Relaxed structures: P42/mnm SnO2(100) on P42/mnm Bi2MgO6(100)

3 cells of SnO2(100) on 1 of Bi2MgO6(100), with [010] along [010]; the film is strained by +1.6% and +1.6% in the plane and −1.9% along its normal. The learned potential PET-MAD placed the film on the substrate, for up to three pairs of terminations. DFT then relaxed up to 6 Å on each side of the interface, with the rest of the substrate held and the rest of the film rigid, and the same atoms of each slab alone.

The strained slab of P42/mnm SnO2(100) alone (48 O and 24 Sn atoms), relaxed in r2SCAN+rVV10:
72
Lattice="4.826 0 0 0 9.7636 0 0 0 32" pbc="T T F"
O 3.069 -0.001 6.805
O 3.069 3.254 6.805
O 3.069 6.508 6.805
Sn 2.483 1.627 7.83
Sn 2.483 4.881 7.83
Sn 2.483 8.136 7.83
O 1.382 3.253 8.698
O 1.382 6.508 8.698
O 1.382 9.762 8.698
O 3.881 1.626 9.29
O 3.88 4.881 9.29
O 3.88 8.135 9.289
Sn 0.002 3.253 10.189
Sn 0.002 6.508 10.189
Sn 0.002 9.762 10.189
O 0.922 1.626 11.103
O 0.922 4.881 11.103
O 0.922 8.135 11.102
O 3.329 3.252 11.589
O 3.329 6.507 11.589
O 3.329 9.761 11.589
Sn 2.417 1.624 12.508
Sn 2.417 4.878 12.508
Sn 2.417 8.133 12.508
O 1.514 0.002 13.442
O 1.514 3.257 13.442
O 1.514 6.511 13.442
O 3.926 1.63 13.907
O 3.926 4.885 13.907
O 3.926 8.139 13.907
Sn 0.004 3.252 14.838
Sn 0.004 6.506 14.838
Sn 0.004 9.761 14.838
O 0.908 1.619 15.771
O 0.908 4.874 15.771
O 0.908 8.128 15.771
O 3.322 3.246 16.237
O 3.322 6.5 16.237
O 3.322 9.755 16.237
Sn 2.417 1.624 17.168
Sn 2.417 4.878 17.168
Sn 2.417 8.133 17.168
O 1.514 0.002 18.101
O 1.514 3.257 18.101
O 1.514 6.511 18.101
O 3.926 1.63 18.567
O 3.926 4.885 18.567
O 3.926 8.139 18.567
Sn 0.004 3.252 19.498
Sn 0.004 6.506 19.498
Sn 0.004 9.761 19.498
O 0.914 1.625 20.417
O 0.914 4.88 20.417
O 0.914 8.134 20.417
O 3.333 3.249 20.907
O 3.333 6.504 20.907
O 3.333 9.758 20.907
Sn 2.413 1.622 21.822
Sn 2.413 4.876 21.822
Sn 2.413 8.131 21.822
O 1.469 3.25 22.721
O 1.469 6.504 22.721
O 1.469 9.759 22.721
O 3.797 1.623 23.31
O 3.797 4.878 23.31
O 3.797 8.132 23.31
Sn 0.064 3.25 24.184
Sn 0.064 6.505 24.184
Sn 0.064 9.759 24.184
O 0.641 1.623 25.211
O 0.641 4.877 25.211
O 0.641 8.132 25.211
